Relaxed crystal structures

CaLaFeTaO6 (Pc), relaxed in r2SCAN:
{"group": "Pc", "cell": {"a": 5.58, "b": 5.744, "c": 9.523, "beta": 125.05}, "sites": [["Ca", "2a", 0, 0.1924, 0], ["La", "2a", 0.4678, 0.3011, 0.4949], ["Fe", "2a", 0.2345, 0.2522, 0.7482], ["Ta", "2a", 0.7316, 0.2458, 0.246], ["O", "2a", 0.0641, 0.0527, 0.2939], ["O", "2a", 0.3957, 0.4374, 0.199], ["O", "2a", 0.4906, 0.0355, 0.6996], ["O", "2a", 0.585, 0.2728, 0.0008], ["O", "2a", 0.8903, 0.2203, 0.4942], ["O", "2a", 0.9687, 0.4648, 0.7973]]}

CaLaMnTaO6 (Pc), relaxed in r2SCAN:
{"group": "Pc", "cell": {"a": 5.578, "b": 5.75, "c": 9.715, "beta": 124.86}, "sites": [["Ca", "2a", 0, 0.1965, 0], ["La", "2a", 0.4712, 0.2978, 0.4962], ["Mn", "2a", 0.2334, 0.2492, 0.7487], ["Ta", "2a", 0.7323, 0.2468, 0.2467], ["O", "2a", 0.0677, 0.053, 0.2967], ["O", "2a", 0.3957, 0.4373, 0.1998], ["O", "2a", 0.4875, 0.0359, 0.6936], ["O", "2a", 0.5987, 0.2824, 0.0098], ["O", "2a", 0.8782, 0.2109, 0.4874], ["O", "2a", 0.9758, 0.4664, 0.8048]]}

Li3La7Fe2O16 (Cm), relaxed in r2SCAN:
{"group": "Cm", "cell": {"a": 10.597, "b": 10.639, "c": 6.982, "beta": 112.8}, "sites": [["Li", "2a", 0, 0, 0], ["Li", "4b", 0.0297, 0.246, 0.3153], ["La", "2a", 0.1007, 0, 0.6068], ["La", "2a", 0.4638, 0, 0.0641], ["La", "2a", 0.6131, 0, 0.6294], ["La", "4b", 0.2164, 0.2508, 0.068], ["La", "4b", 0.3588, 0.2521, 0.6324], ["Fe", "2a", 0.2842, 0, 0.3446], ["Fe", "2a", 0.786, 0, 0.3323], ["O", "2a", 0.1996, 0, 0.9933], ["O", "2a", 0.3718, 0, 0.6893], ["O", "2a", 0.6831, 0, 1.0041], ["O", "2a", 0.8798, 0, 0.7066], ["O", "4b", 0.1316, 0.254, 0.7095], ["O", "4b", 0.1679, 0.3807, 0.3531], ["O", "4b", 0.1695, 0.1223, 0.3519], ["O", "4b", 0.4071, 0.3771, 0.355], ["O", "4b", 0.4087, 0.1199, 0.3496], ["O", "4b", 0.4547, 0.2308, 0.9919]]}

NaLi2La7Fe2O16 (Cm), relaxed in r2SCAN:
{"group": "Cm", "cell": {"a": 10.61, "b": 10.621, "c": 6.979, "beta": 112.36}, "sites": [["Na", "2a", 0.9672, 0, 0.067], ["Li", "4b", 0.0306, 0.247, 0.3207], ["La", "2a", 0.1039, 0, 0.6175], ["La", "2a", 0.4667, 0, 0.0648], ["La", "2a", 0.6086, 0, 0.627], ["La", "4b", 0.2173, 0.2504, 0.0681], ["La", "4b", 0.3586, 0.2508, 0.6321], ["Fe", "2a", 0.2834, 0, 0.3406], ["Fe", "2a", 0.7898, 0, 0.3493], ["O", "2a", 0.2128, 0, -0.0017], ["O", "2a", 0.3722, 0, 0.6912], ["O", "2a", 0.6849, 0, -0.0064], ["O", "2a", 0.8723, 0, 0.685], ["O", "4b", 0.1278, 0.2497, 0.7087], ["O", "4b", 0.1674, 0.3795, 0.351], ["O", "4b", 0.1692, 0.1218, 0.352], ["O", "4b", 0.4073, 0.3782, 0.3496], ["O", "4b", 0.4093, 0.1203, 0.3531], ["O", "4b", 0.4486, 0.2326, 0.9913]]}
